Relaxed structures from a DFT study of the I2 stacking fault on (0001) in a random hcp Ti0.833Al0.167 alloy

They can include metastable forms and reference structures, such as a clean host or a free molecule. Learned potentials proposed many of the starting structures, and made any amorphous part.

The alloy (Al12Ti60, net moment 1.5 μB), relaxed in r2SCAN:
72
Lattice="8.706 -5.0264 0 0 10.0528 0 -1.451 -0.8377 14.0079" pbc="T T T"
Al 7.282 -2.516 1.142
Ti 5.873 0.029 1.102
Ti 4.36 2.566 1.115
Ti 5.735 5.125 1.113
Ti 4.346 -2.489 1.167
Ti -0.035 0.007 1.183
Ti 2.974 -0.014 1.153
Ti 1.483 2.408 1.229
Ti 7.197 2.587 1.158
Al 0.009 4.99 1.204
Ti 2.829 4.975 1.167
Ti 1.404 7.504 1.205
Ti 4.482 0.833 3.421
Ti 7.182 -4.174 3.454
Ti 2.895 -1.676 3.524
Ti 5.764 -1.729 3.469
Ti 7.323 0.886 3.526
Ti 2.971 3.242 3.504
Ti 0.013 3.322 3.488
Ti 5.82 3.385 3.473
Al 1.419 5.818 3.516
Ti 4.21 5.89 3.521
Al -0.029 8.394 3.515
Ti 1.511 0.785 3.562
Ti 7.26 -2.562 5.798
Ti 5.937 -0.052 5.802
Ti -0.047 -0.02 5.811
Ti 3.033 0.044 5.828
Al 1.455 2.528 5.826
Ti 4.321 2.538 5.835
Ti 5.674 5.042 5.812
Al 0.006 5.08 5.829
Ti 1.458 7.645 5.814
Ti 4.364 -2.464 5.892
Ti 7.209 2.59 5.864
Ti 2.796 5.049 5.871
Ti 7.217 -4.27 8.132
Ti 1.429 0.851 8.091
Ti 4.499 0.922 8.102
Ti -0.031 3.358 8.132
Ti 1.372 5.948 8.15
Al 0.021 8.392 8.138
Ti 5.803 -1.677 8.228
Ti 2.891 -1.617 8.22
Al 7.288 0.827 8.163
Ti 2.925 3.311 8.195
Ti 5.78 3.395 8.189
Ti 4.296 5.953 8.167
Ti 2.938 0.087 10.425
Ti 1.412 2.457 10.446
Ti 2.903 5.046 10.446
Al 4.351 -2.438 10.516
Ti -0.058 -0.069 10.457
Ti 5.864 0.041 10.472
Ti 7.327 2.442 10.487
Al 4.373 2.512 10.478
Ti 0.024 4.972 10.484
Ti 5.727 5.033 10.488
Ti 1.511 7.571 10.503
Ti 7.209 -2.576 10.554
Ti 4.324 0.82 12.74
Ti 7.256 -4.293 12.807
Al 2.901 -1.65 12.812
Al 5.827 -1.686 12.818
Ti 1.414 0.783 12.812
Ti 0.033 3.317 12.827
Ti 5.822 3.263 12.796
Ti 2.928 3.374 12.771
Ti 1.501 5.885 12.847
Ti 4.387 5.919 12.793
Ti 7.241 0.734 12.866
Ti -0.01 8.29 12.863

The alloy (Al12Ti60, net moment 0.1 μB), relaxed in r2SCAN:
72
Lattice="8.706 -5.0264 0 0 10.0528 0 0 -1.6755 14.0098" pbc="T T T"
Ti 5.78 -1.722 1.082
Ti 2.923 -1.608 1.066
Ti 7.29 0.814 1.126
Ti 5.83 3.251 1.105
Ti 4.384 5.781 1.138
Ti 0.052 8.316 1.128
Ti 7.232 -4.294 1.155
Al 8.66 -1.69 1.189
Ti 4.291 0.853 1.177
Ti 1.381 0.955 1.166
Ti 2.853 3.381 1.183
Al 1.47 5.881 1.171
Ti 7.231 -2.563 3.45
Ti 5.825 -0.01 3.446
Ti 8.645 -5.122 3.517
Ti 4.373 -2.493 3.466
Ti 2.859 -0.045 3.507
Ti 4.341 2.486 3.463
Ti 7.257 2.477 3.464
Ti 0.029 5.022 3.495
Al 2.882 5.023 3.506
Ti 5.679 5.01 3.514
Al 1.461 7.541 3.492
Ti 1.422 2.47 3.577
Ti 8.701 -3.414 5.846
Ti 1.435 -0.856 5.825
Ti 7.396 -0.874 5.763
Ti 4.484 -0.802 5.837
Al 2.925 1.673 5.828
Ti 5.793 1.687 5.821
Ti 8.676 1.762 5.838
Al 1.464 4.245 5.842
Ti 7.116 4.175 5.841
Ti 2.939 6.812 5.801
Ti 5.84 -3.285 5.877
Ti 4.256 4.22 5.893
Ti 2.897 0.017 8.1
Ti 5.944 0.079 8.127
Ti 1.441 2.512 8.138
Al 0.036 5.008 8.144
Al 1.493 7.547 8.135
Ti 8.676 -5.128 8.173
Ti 4.348 -2.467 8.23
Ti 7.243 -2.507 8.24
Ti 4.384 2.467 8.178
Ti 7.233 2.556 8.196
Ti 2.831 5.107 8.175
Ti 5.772 5.125 8.189
Ti 1.43 -0.881 10.437
Ti 0.056 6.68 10.424
Ti 8.693 -3.398 10.538
Al 5.808 -3.28 10.532
Ti 4.412 -0.763 10.461
Ti 7.338 -0.787 10.462
Ti 2.889 1.627 10.467
Al 5.841 1.678 10.468
Ti 1.492 4.112 10.47
Ti 4.356 4.194 10.462
Ti 7.199 4.199 10.523
Ti 2.957 6.713 10.527
Al 4.369 -2.462 12.819
Al 7.252 -2.502 12.817
Ti 2.88 -0.052 12.801
Ti 5.833 0 12.769
Ti 7.277 2.446 12.8
Ti 1.419 2.52 12.829
Ti 4.408 2.455 12.756
Ti 0.109 5.084 12.754
Ti 5.702 5.054 12.805
Ti 1.393 7.619 12.773
Ti 8.643 -4.975 12.854
Ti 2.892 4.955 12.902

The alloy (Al12Ti60, net moment 0.3 μB), relaxed in r2SCAN:
72
Lattice="8.706 -5.0264 0 0 10.0528 0 1.451 -0.8377 14.0098" pbc="T T T"
Ti 5.824 -1.692 1.073
Ti 2.926 -1.63 1.054
Ti 4.421 0.828 1.142
Ti 2.876 3.289 1.124
Ti 5.819 3.31 1.122
Ti 8.698 3.435 1.078
Ti 7.142 5.832 1.1
Al 8.665 -1.648 1.169
Ti 1.421 0.859 1.158
Ti 7.33 0.881 1.183
Ti 4.229 5.772 1.227
Al 1.42 5.905 1.159
Ti 4.32 -0.93 3.437
Ti 7.289 4.237 3.423
Ti 1.44 4.275 3.446
Ti 8.732 -3.291 3.458
Ti 7.22 -0.839 3.475
Ti 2.921 1.555 3.473
Ti 5.787 1.657 3.487
Ti 8.657 1.741 3.506
Ti 4.357 4.131 3.479
Al 2.878 6.7 3.525
Ti 5.76 6.688 3.497
Al 1.45 9.213 3.465
Ti 8.711 -5.008 5.747
Ti 4.43 -2.509 5.844
Ti 7.297 -2.5 5.844
Ti 2.909 0.014 5.82
Ti 5.841 0.005 5.795
Ti 8.736 -0.017 5.818
Ti 1.48 2.545 5.82
Al 4.34 2.498 5.815
Al 2.914 5.048 5.824
Ti 1.469 7.568 5.839
Ti 7.181 2.533 5.854
Ti 5.79 5.012 5.906
Al 2.944 -1.672 8.136
Ti 4.351 0.845 8.108
Ti 8.675 3.381 8.148
Al 1.47 5.823 8.139
Ti 7.245 -4.129 8.152
Ti 5.824 -1.651 8.218
Ti 1.421 0.727 8.165
Ti 7.357 0.903 8.151
Ti 2.873 3.321 8.17
Ti 5.8 3.286 8.209
Ti 4.265 5.922 8.203
Ti 8.69 -1.71 8.253
Ti 1.502 7.506 10.421
Ti 4.405 -2.501 10.525
Al 7.257 -2.46 10.536
Ti 2.856 -0.048 10.46
Ti 8.782 0.037 10.488
Ti 5.867 0.059 10.463
Ti 4.337 2.462 10.479
Al 7.287 2.511 10.47
Ti 2.929 4.941 10.47
Ti 5.814 5.033 10.486
Ti 8.651 5.034 10.504
Ti 1.431 2.44 10.564
Ti 8.708 3.309 12.749
Ti 2.854 -1.604 12.783
Al 5.828 -1.637 12.807
Al 8.716 -1.645 12.848
Ti 4.341 0.763 12.791
Ti 7.292 0.844 12.785
Ti 5.86 3.31 12.778
Ti 2.879 3.365 12.833
Ti 1.558 5.932 12.762
Ti 7.165 5.897 12.818
Ti 1.389 0.883 12.882
Ti 4.352 5.791 12.89

The alloy (Al12Ti60, net moment 0.4 μB), relaxed in r2SCAN:
72
Lattice="8.706 -5.0264 0 0 10.0528 0 -1.451 0.8377 14.0064" pbc="T T T"
Ti 2.925 -1.661 1.087
Ti 5.84 -1.706 1.085
Ti 2.89 3.258 1.111
Ti 5.845 3.276 1.077
Ti 7.134 5.824 1.129
Ti -0.002 8.437 1.118
Ti 1.433 0.842 1.169
Ti 4.42 0.824 1.184
Ti 7.374 0.832 1.192
Al -0.026 3.348 1.162
Ti 4.247 5.728 1.176
Al 1.444 5.876 1.176
Ti -0.079 1.659 3.418
Ti 4.402 4.032 3.416
Ti 1.502 4.158 3.423
Ti 4.333 -0.883 3.45
Ti 7.169 -0.907 3.45
Ti 2.932 1.625 3.511
Ti 5.913 1.641 3.479
Ti 7.251 4.203 3.473
Al 2.862 6.649 3.477
Ti 0.057 6.712 3.512
Ti 5.667 6.697 3.505
Al 1.425 9.212 3.473
Ti 0.036 3.403 5.725
Ti 7.225 -4.081 5.791
Ti 1.43 0.844 5.797
Al 2.894 3.346 5.797
Ti 5.742 3.358 5.785
Al 1.447 5.865 5.805
Ti 2.891 8.345 5.765
Ti -0.066 8.459 5.808
Ti 5.838 -1.604 5.855
Ti 4.345 0.821 5.854
Ti 7.287 0.872 5.869
Ti 4.36 5.87 5.858
Ti 7.323 -2.499 8.131
Al 0.016 0.017 8.131
Ti 1.463 2.455 8.14
Al 7.231 2.537 8.146
Ti 4.351 2.615 8.106
Ti 2.893 5.032 8.147
Ti 1.407 7.543 8.104
Ti 4.387 -2.43 8.158
Ti 2.856 -0.044 8.195
Ti 5.79 0.061 8.249
Ti -0.061 5.051 8.221
Ti 5.838 5.106 8.175
Al 4.373 4.218 10.445
Ti 2.9 6.72 10.443
Ti 5.769 -3.319 10.531
Ti 1.505 -0.816 10.512
Al 4.359 -0.771 10.52
Ti -0.045 1.643 10.451
Ti 2.979 1.737 10.473
Ti 5.871 1.754 10.491
Ti 1.459 4.146 10.477
Ti 7.296 4.173 10.471
Ti 0.036 6.666 10.519
Ti 7.234 -0.888 10.571
Ti -0.039 0.048 12.792
Al 2.925 0.032 12.819
Al 5.82 0.023 12.847
Ti 1.444 2.424 12.811
Ti 4.389 2.515 12.776
Ti 7.349 2.566 12.795
Ti -0.011 5.035 12.839
Ti 2.953 4.981 12.763
Ti 5.811 4.987 12.776
Ti 4.268 7.573 12.83
Ti 7.2 -2.483 12.88
Ti 1.455 7.477 12.89

The alloy (Al12Ti60, net moment 0.1 μB), relaxed in r2SCAN:
72
Lattice="8.706 -5.0264 0 0 10.0528 0 0 1.6755 14.0167" pbc="T T T"
Ti 5.843 -1.681 1.083
Ti 2.884 3.268 1.141
Ti 5.837 3.286 1.093
Ti 7.145 5.838 1.136
Ti 0.002 8.438 1.11
Ti 2.928 8.389 1.074
Al 8.685 -1.674 1.152
Ti 1.434 0.85 1.181
Ti 4.399 0.831 1.176
Ti 7.378 0.832 1.188
Ti 4.244 5.737 1.195
Al 1.442 5.879 1.177
Ti 8.628 -3.363 3.412
Ti 4.324 -0.865 3.43
Ti 4.397 4.062 3.44
Ti 7.27 4.206 3.443
Ti 7.176 -0.901 3.457
Ti 2.94 1.629 3.527
Ti 5.931 1.643 3.467
Ti 1.49 4.183 3.452
Ti 0.042 6.727 3.526
Al 2.842 6.679 3.472
Ti 5.649 6.708 3.474
Al 1.425 9.215 3.463
Ti 0.019 3.296 5.726
Ti 1.392 0.814 5.76
Ti 4.497 0.85 5.816
Ti 7.395 0.794 5.845
Ti 5.774 3.343 5.79
Al 2.912 3.357 5.789
Ti 8.667 3.429 5.821
Al 1.456 5.924 5.799
Ti 4.247 5.88 5.826
Ti 7.115 5.878 5.789
Ti 2.908 8.504 5.774
Ti 5.776 -1.673 5.856
Ti 8.702 -3.39 8.089
Ti 2.872 1.727 8.068
Ti 4.403 4.128 8.145
Ti 1.456 4.273 8.094
Ti 5.762 6.633 8.145
Ti 2.879 6.799 8.1
Al 1.458 9.275 8.127
Ti 7.251 -0.922 8.159
Ti 4.32 -0.829 8.183
Ti 5.885 1.612 8.189
Ti 7.269 4.148 8.195
Al 0.007 6.727 8.198
Ti 1.384 2.636 10.426
Ti 7.221 -2.532 10.504
Ti 2.917 0.027 10.471
Al 5.815 0.005 10.511
Ti 4.369 2.525 10.475
Ti 2.951 5.012 10.503
Al 5.813 5.009 10.459
Ti 0.008 5.094 10.514
Ti 8.686 5.063 10.469
Ti 4.427 7.523 10.513
Ti 1.512 7.583 10.481
Ti 7.247 2.568 10.559
Ti 1.414 0.913 12.796
Al 4.375 0.859 12.815
Ti 2.896 3.257 12.817
Ti 5.831 3.354 12.807
Ti 4.416 5.823 12.808
Ti 7.242 5.838 12.779
Ti 1.446 5.909 12.81
Ti 0.106 8.43 12.802
Ti 5.727 -1.65 12.867
Ti 8.685 -1.638 12.851
Al 7.273 0.857 12.853
Ti 2.902 8.311 12.904

The alloy (Al12Ti60, net moment 0.3 μB), relaxed in r2SCAN:
72
Lattice="8.706 -5.0264 0 0 10.0528 0 1.451 0.8377 14.0019" pbc="T T T"
Ti 5.832 -1.686 1.111
Ti 4.377 0.851 1.147
Ti 5.851 3.289 1.088
Ti 8.687 3.429 1.11
Ti 7.129 5.831 1.146
Ti 2.947 8.405 1.093
Al 8.672 -1.677 1.152
Ti 7.359 0.818 1.18
Ti 1.449 0.868 1.194
Ti 2.868 3.276 1.179
Ti 4.226 5.73 1.182
Al 1.433 5.912 1.167
Ti 8.632 -3.362 3.423
Ti 4.321 -0.841 3.432
Ti 7.173 -0.917 3.468
Ti 2.926 1.644 3.542
Ti 5.911 1.655 3.471
Ti 8.751 1.721 3.528
Ti 4.396 4.081 3.461
Ti 1.46 4.197 3.471
Ti 7.27 4.208 3.455
Al 2.836 6.679 3.478
Ti 5.616 6.724 3.488
Al 1.419 9.223 3.483
Ti 8.711 -1.735 5.752
Ti 1.397 0.81 5.785
Ti 7.392 0.78 5.812
Ti 4.476 0.865 5.797
Al 2.898 3.359 5.799
Ti 5.762 3.361 5.789
Ti 8.665 3.421 5.832
Al 1.45 5.918 5.814
Ti 4.236 5.872 5.84
Ti 7.114 5.893 5.77
Ti 2.916 8.479 5.783
Ti 5.795 -1.63 5.856
Ti 8.664 -3.476 8.104
Ti 2.894 1.694 8.079
Ti 5.931 1.756 8.112
Ti 1.419 4.192 8.119
Ti 7.207 4.224 8.114
Ti 2.835 6.731 8.141
Ti 5.714 6.778 8.143
Al 1.482 9.226 8.111
Ti 7.231 -0.875 8.213
Ti 4.356 -0.79 8.188
Al 8.74 1.658 8.157
Ti 4.38 4.176 8.153
Ti 8.769 -1.78 10.44
Ti 7.299 0.838 10.446
Ti 4.448 0.871 10.43
Ti 2.978 3.344 10.443
Ti 8.707 3.404 10.4
Al 5.8 -1.667 10.509
Ti 1.55 0.818 10.459
Al 5.847 3.372 10.472
Ti 1.41 5.784 10.511
Ti 4.363 5.891 10.521
Ti 7.197 5.923 10.477
Ti 2.924 8.365 10.464
Al 5.815 -0.013 12.797
Al 8.734 -0.016 12.818
Ti 7.342 2.433 12.782
Ti 1.431 2.549 12.823
Ti 4.43 2.453 12.801
Ti 5.837 4.916 12.837
Ti 8.755 5.076 12.76
Ti 1.461 7.616 12.751
Ti 7.194 -2.567 12.851
Ti 2.912 0.103 12.868
Ti 2.903 5.087 12.86
Ti 4.341 7.564 12.877

The alloy (Al12Ti60), relaxed in r2SCAN:
72
Lattice="8.7089 -5.0281 0 0 10.0562 0 -1.4515 -0.838 14.0098" pbc="T T T"
Al 0.049 0.014 1.135
Ti -0.031 5.13 1.065
Ti 1.479 7.539 1.137
Ti 4.458 -2.616 1.158
Ti 7.272 -2.494 1.248
Ti 2.926 -0.076 1.174
Ti 5.774 0.013 1.192
Ti 4.287 2.467 1.169
Ti 1.381 2.562 1.179
Ti 7.24 2.556 1.201
Ti 2.899 5.034 1.183
Al 5.789 4.984 1.167
Ti 7.29 -4.318 3.461
Ti 2.988 -1.8 3.498
Ti 5.774 -1.598 3.537
Ti 1.45 0.859 3.462
Al 4.306 0.851 3.488
Ti 7.186 0.929 3.482
Ti -0.011 3.418 3.524
Al 2.86 3.354 3.487
Ti 5.768 3.37 3.528
Ti 1.356 5.886 3.477
Ti 4.48 5.868 3.542
Ti 0.164 8.402 3.461
Ti 7.227 -2.592 5.83
Al 4.397 -2.483 5.837
Ti 0.03 -0.05 5.792
Ti 2.958 0.012 5.827
Ti 5.781 0.145 5.829
Ti 4.264 2.568 5.793
Ti -0.136 4.968 5.809
Ti 2.883 5.02 5.771
Al 5.843 4.998 5.817
Ti 1.554 7.55 5.833
Ti 7.38 2.507 5.877
Ti 1.384 2.561 5.884
Ti 7.218 -4.247 8.146
Ti 2.919 -1.632 8.146
Al 7.277 0.842 8.142
Ti 4.405 0.928 8.106
Ti 1.409 5.885 8.082
Ti 4.334 5.893 8.086
Ti 5.82 -1.636 8.17
Ti 1.46 0.844 8.156
Ti -0.051 3.324 8.216
Ti 2.846 3.357 8.179
Ti 5.773 3.368 8.151
Al 0.032 8.382 8.153
Ti 0.007 0.005 10.449
Al 7.279 2.522 10.439
Ti 2.827 5.076 10.44
Ti 7.261 -2.608 10.527
Ti 4.348 -2.542 10.455
Ti 5.855 -0.032 10.462
Ti 2.991 0.062 10.478
Al 1.46 2.492 10.515
Ti 4.397 2.492 10.519
Ti 0.038 4.977 10.454
Ti 5.716 5.019 10.45
Ti 1.426 7.559 10.49
Ti 7.262 0.799 12.707
Ti 7.267 -4.176 12.826
Ti 2.867 -1.686 12.813
Ti 1.463 0.824 12.798
Ti 0.029 3.339 12.832
Ti 2.924 3.331 12.82
Al 5.806 3.348 12.829
Ti 4.327 5.835 12.766
Al 0.006 8.409 12.796
Ti 5.78 -1.761 12.869
Ti 4.4 0.784 12.869
Ti 1.392 5.929 12.853

The alloy (Al12Ti60), relaxed in r2SCAN:
72
Lattice="8.7089 -5.0281 0 0 10.0562 0 0 -1.676 13.9913" pbc="T T T"
Ti 2.861 -1.65 1.134
Ti 5.854 -1.71 1.144
Al 1.49 0.804 1.149
Ti 2.934 3.29 1.105
Ti 8.683 3.285 1.138
Ti 5.829 3.441 1.138
Al 7.236 -4.194 1.183
Ti 7.337 0.748 1.151
Ti 4.413 0.832 1.163
Ti 0.048 3.234 1.161
Ti 1.456 5.769 1.166
Ti 4.331 5.913 1.189
Ti 0.011 -0.036 3.434
Ti 4.329 -2.463 3.481
Ti 7.243 -2.49 3.502
Ti 2.905 -0.011 3.484
Al 5.804 -0.01 3.484
Ti 8.665 -0.032 3.509
Ti 1.481 2.5 3.519
Al 4.355 2.533 3.469
Ti 7.269 2.479 3.514
Ti 2.872 4.983 3.498
Ti 5.835 5.039 3.493
Ti 1.451 7.451 3.486
Ti 8.663 -3.417 5.803
Al 5.816 -3.33 5.809
Ti 1.46 -0.891 5.772
Ti 7.223 -0.733 5.846
Ti 5.73 1.73 5.816
Ti 1.327 4.116 5.833
Ti 4.329 4.169 5.814
Al 7.284 4.174 5.786
Ti 2.976 6.72 5.819
Ti 4.397 -0.794 5.859
Ti 2.821 1.706 5.886
Ti 0.096 6.674 5.898
Ti 8.672 -5.077 8.128
Ti 4.351 -2.482 8.145
Ti 5.862 0.101 8.13
Ti 7.213 2.546 8.146
Ti 2.84 5.07 8.128
Ti 5.803 5.062 8.098
Ti 7.245 -2.46 8.174
Ti 2.892 0.005 8.176
Ti 1.397 2.509 8.214
Ti 4.298 2.505 8.166
Al 0.01 5.035 8.166
Al 1.477 7.559 8.159
Ti 5.787 -3.354 10.445
Ti 4.275 4.239 10.44
Al 0.018 6.738 10.447
Ti 8.708 -3.43 10.463
Ti 1.427 -0.812 10.462
Ti 4.455 -0.769 10.474
Ti 7.309 -0.813 10.478
Al 2.9 1.655 10.485
Ti 5.825 1.681 10.517
Ti 1.479 4.173 10.498
Ti 7.187 4.211 10.455
Ti 2.877 6.766 10.512
Ti 8.685 -5.038 12.794
Ti 4.417 -2.486 12.802
Ti 7.308 -2.497 12.779
Ti 2.913 -0.052 12.806
Ti 1.464 2.492 12.775
Ti 4.304 2.52 12.76
Al 7.26 2.549 12.817
Ti 5.803 4.964 12.809
Ti 0.025 5.079 12.781
Ti 2.909 5.067 12.843
Al 1.441 7.588 12.793
Ti 5.872 0.003 12.905

The alloy (Al12Ti60), relaxed in r2SCAN:
72
Lattice="8.7089 -5.0281 0 0 10.0562 0 1.4515 -0.838 13.9811" pbc="T T T"
Ti 5.852 -1.762 1.085
Ti 4.429 0.775 1.137
Ti 2.837 3.334 1.068
Ti 5.751 3.347 1.149
Ti 8.716 3.378 1.127
Ti 8.705 -1.728 1.158
Ti 2.906 -1.623 1.158
Al 1.46 0.795 1.156
Ti 7.256 0.816 1.208
Ti 4.263 5.805 1.175
Al 7.226 5.8 1.162
Ti 1.386 5.878 1.17
Ti 2.92 1.656 3.385
Ti 1.519 4.218 3.446
Ti 8.677 -3.439 3.455
Ti 7.279 -0.866 3.53
Ti 4.411 -0.809 3.451
Ti 8.697 1.634 3.538
Al 5.813 1.663 3.504
Ti 7.232 4.116 3.459
Al 4.349 4.171 3.486
Ti 2.92 6.712 3.549
Ti 5.804 6.67 3.461
Ti 1.45 9.186 3.491
Al 7.283 -2.501 5.801
Ti 4.467 -2.431 5.804
Ti 2.88 -0.022 5.817
Ti 5.888 0.057 5.824
Ti 1.411 2.426 5.81
Ti 4.325 2.505 5.827
Ti 7.269 2.582 5.83
Ti 2.925 4.962 5.797
Al 8.694 4.995 5.774
Ti 5.808 5.081 5.807
Ti 8.774 -0.067 5.871
Ti 1.458 7.51 5.872
Ti 7.238 -4.161 8.121
Al 2.934 -1.661 8.149
Ti 5.824 -1.622 8.123
Ti 1.402 0.805 8.141
Ti 4.374 0.862 8.144
Al 1.496 5.872 8.147
Ti 8.726 -1.642 8.196
Ti 7.347 0.932 8.15
Ti 2.872 3.331 8.164
Ti 5.732 3.36 8.161
Ti 8.677 3.402 8.165
Ti 4.326 5.92 8.15
Ti 7.243 -2.512 10.443
Al 1.469 7.584 10.441
Ti 4.312 -2.458 10.525
Ti 2.882 0.022 10.475
Ti 8.768 0.047 10.496
Ti 5.902 0.089 10.486
Ti 1.47 2.435 10.492
Al 4.345 2.499 10.475
Ti 7.269 2.534 10.522
Ti 2.926 5 10.501
Ti 5.715 5.078 10.48
Ti 8.634 5.055 10.472
Ti 5.837 -1.654 12.744
Ti 8.744 -1.657 12.783
Al 2.883 -1.612 12.799
Ti 1.402 0.821 12.818
Ti 4.335 0.793 12.776
Ti 5.737 3.339 12.764
Ti 2.895 3.358 12.771
Al 8.689 3.385 12.829
Ti 7.231 5.779 12.796
Ti 1.459 5.937 12.772
Ti 7.316 0.831 12.884
Ti 4.327 5.929 12.867

The alloy (Al12Ti60), relaxed in r2SCAN:
72
Lattice="8.7089 -5.0281 0 0 10.0562 0 -1.4515 0.838 13.9836" pbc="T T T"
Ti 5.874 -1.784 1.09
Ti 2.915 -1.617 1.095
Al 1.496 0.808 1.126
Ti 0.007 3.281 1.137
Ti 2.847 3.362 1.112
Ti 0.035 8.424 1.149
Ti 4.428 0.773 1.18
Ti 7.247 0.858 1.197
Ti 5.771 3.35 1.164
Ti 4.295 5.815 1.198
Al 7.239 5.786 1.161
Ti 1.353 5.863 1.154
Ti 5.91 -3.373 3.445
Ti 4.44 -0.987 3.44
Ti 7.22 -0.781 3.422
Ti 0.028 1.537 3.446
Ti 2.865 1.672 3.432
Ti 2.825 6.685 3.437
Ti 1.611 -0.836 3.451
Al 5.751 1.68 3.501
Ti 1.438 4.243 3.466
Al 4.318 4.159 3.483
Ti 7.219 4.202 3.524
Ti -0.091 6.783 3.54
Ti -0.024 3.384 5.737
Al 5.819 -1.682 5.787
Ti 4.266 0.77 5.785
Ti 1.4 0.897 5.807
Ti 7.217 0.866 5.839
Ti 5.782 3.293 5.793
Ti 2.874 3.381 5.826
Ti 4.401 5.832 5.808
Ti 1.457 5.873 5.828
Al 7.259 5.859 5.808
Ti 2.981 8.312 5.791
Ti 0.031 8.397 5.83
Ti 4.327 -2.487 8.149
Ti 7.24 -2.51 8.085
Ti 5.798 -0.007 8.134
Ti 4.399 2.486 8.065
Al 7.276 2.5 8.133
Ti 1.454 2.578 8.148
Al -0.005 0.044 8.168
Ti 2.806 0.037 8.162
Ti 2.952 5.048 8.154
Ti 5.797 4.978 8.211
Ti 0.024 5.111 8.176
Ti 1.448 7.612 8.15
Ti 7.292 -0.937 10.432
Ti -0.036 1.695 10.446
Ti 4.35 -0.826 10.48
Ti 5.877 1.714 10.468
Ti 3.01 1.755 10.498
Al 1.461 4.183 10.462
Ti 4.393 4.19 10.539
Al 7.297 4.211 10.477
Ti 0.03 6.683 10.539
Ti 5.744 6.726 10.478
Ti 2.835 6.77 10.48
Ti 1.447 -0.764 10.552
Ti 7.204 -2.528 12.817
Ti 2.96 0.024 12.795
Ti 5.868 0.018 12.779
Al -0.023 0.069 12.794
Ti 1.456 2.474 12.79
Ti 7.263 2.584 12.802
Ti -0.002 5.005 12.78
Ti 2.839 5.015 12.775
Al 5.795 5.057 12.847
Ti 4.33 7.438 12.813
Ti 4.418 2.502 12.878
Ti 1.44 7.589 12.88

The alloy (Al12Ti60), relaxed in r2SCAN:
72
Lattice="8.7089 -5.0281 0 0 10.0562 0 0 1.676 13.973" pbc="T T T"
Ti 5.872 -1.779 1.121
Al 1.501 0.806 1.139
Ti 5.779 3.349 1.15
Ti 2.85 3.35 1.113
Ti 2.91 8.414 1.109
Ti 8.705 -1.734 1.191
Ti 4.425 0.757 1.203
Ti 7.247 0.84 1.217
Ti 4.284 5.831 1.208
Al 7.23 5.792 1.177
Ti 1.374 5.871 1.154
Ti 0.023 8.437 1.155
Ti 2.906 1.671 3.427
Ti 4.463 -0.984 3.454
Ti 7.241 -0.78 3.479
Ti 0.053 1.508 3.456
Al 5.778 1.69 3.491
Ti 8.646 1.748 3.5
Ti 1.462 4.22 3.46
Al 4.336 4.156 3.463
Ti 7.246 4.183 3.504
Ti 2.829 6.678 3.478
Ti 5.942 6.678 3.494
Ti 1.615 9.208 3.457
Al 5.862 -1.671 5.8
Ti 1.477 0.764 5.809
Ti 4.462 0.802 5.786
Ti 7.245 0.978 5.824
Ti 0.001 3.262 5.783
Ti 2.856 3.439 5.802
Ti 5.707 3.38 5.803
Ti 1.326 5.789 5.806
Ti 4.344 5.845 5.751
Al 7.297 5.838 5.809
Ti 0.138 8.366 5.828
Ti 3.015 8.375 5.804
Ti 2.978 1.685 8.007
Ti 4.321 -0.824 8.129
Ti 7.247 -0.788 8.121
Ti 7.25 4.22 8.128
Ti 2.842 6.707 8.097
Ti 5.798 6.75 8.061
Al 1.489 9.227 8.148
Ti 0.041 1.647 8.2
Ti 5.853 1.735 8.159
Al 8.697 1.688 8.154
Ti 1.406 4.158 8.154
Ti 4.34 4.233 8.153
Ti 7.25 -2.484 10.442
Al 2.9 5.045 10.447
Ti 5.744 -0.049 10.504
Ti 8.685 0.005 10.453
Ti 2.84 0.056 10.463
Ti 7.222 2.519 10.525
Ti 1.46 2.61 10.528
Ti 4.356 2.571 10.46
Ti 5.84 5.056 10.464
Al 8.707 5.056 10.472
Ti 1.45 7.545 10.504
Ti 4.299 7.525 10.455
Ti 1.435 5.847 12.744
Ti 8.647 -1.642 12.835
Al 1.42 0.907 12.79
Ti 4.367 0.865 12.763
Ti 7.305 0.871 12.798
Ti 2.914 3.336 12.792
Ti 8.684 3.43 12.79
Ti 4.265 5.878 12.79
Al 7.249 5.901 12.804
Ti 5.768 8.258 12.807
Ti 2.883 8.43 12.843
Ti 5.838 3.327 12.895
